Relaxed structures: P63/mmc VP(10-10) on Fm-3m NbN(100)

1 cell of VP(10-10) on 2 of NbN(100), with [1-210] along [011]; the film is strained by +0.5% and −0.7% in the plane and +0.0% along its normal. The learned potential PET-MAD placed the film on the substrate, for up to three pairs of terminations. DFT then relaxed up to 6 Å on each side of the interface, with the rest of the substrate held and the rest of the film rigid, and the same atoms of each slab alone.

The interface (12 N, 12 Nb, 10 P and 10 V atoms), relaxed in r2SCAN+rVV10:
44
Lattice="3.1143 0 0 0 6.2286 0 0 0 40.32" pbc="T T F"
N 0.008 0.002 7.187
N 0.008 3.116 7.187
Nb 1.563 1.558 7.462
Nb 1.563 4.672 7.462
Nb 0.001 0.001 9.384
Nb 0.001 3.116 9.384
N 1.558 1.559 9.572
N 1.558 4.673 9.572
N 0 0 11.738
Nb 1.557 1.557 11.738
N 0 3.114 11.738
Nb 1.557 4.671 11.738
N 1.554 1.558 13.819
N 1.554 4.672 13.865
Nb 3.111 0 14.023
Nb 3.111 3.116 14.021
Nb 1.558 1.559 16.035
Nb 1.559 4.671 16.116
N 0.001 3.12 16.273
N 0.001 6.224 16.274
N 1.557 1.559 18.133
N 1.558 4.67 18.259
Nb 3.114 0.044 18.631
Nb 3.114 3.071 18.637
P 3.114 1.552 20.596
V 1.557 0.039 21.422
V 1.557 3.064 21.424
P 3.114 4.666 22.208
P 1.556 1.551 23.199
V 3.114 3.117 24.068
V 3.114 6.215 24.068
P 1.556 4.666 24.97
P 3.113 1.552 25.865
V 1.556 3.108 26.776
V 1.557 6.224 26.774
P 3.113 4.666 27.684
P 1.556 1.552 28.569
V 3.112 0.018 29.474
V 3.111 3.084 29.474
P 1.557 4.665 30.308
P 3.112 1.552 31.39
V 1.552 3.216 32.068
V 1.553 6.113 32.067
P 3.11 4.665 33.138

The strained slab of P63/mmc VP(10-10) alone (10 P and 10 V atoms), relaxed in r2SCAN+rVV10:
20
Lattice="3.1143 0 0 0 6.2286 0 0 0 25.92" pbc="T T F"
P 3.111 1.554 6.611
V 1.554 0.069 7.63
V 1.555 3.039 7.63
P 3.112 4.668 8.375
P 1.555 1.554 9.37
V 3.112 3.13 10.248
V 3.113 6.207 10.249
P 1.556 4.668 11.156
P 3.113 1.554 12.051
V 1.555 3.111 12.961
V 1.556 6.226 12.96
P 3.113 4.668 13.87
P 1.555 1.554 14.755
V 3.111 0.02 15.659
V 3.111 3.086 15.66
P 1.556 4.667 16.493
P 3.111 1.554 17.576
V 1.551 3.219 18.254
V 1.552 6.115 18.253
P 3.11 4.667 19.324
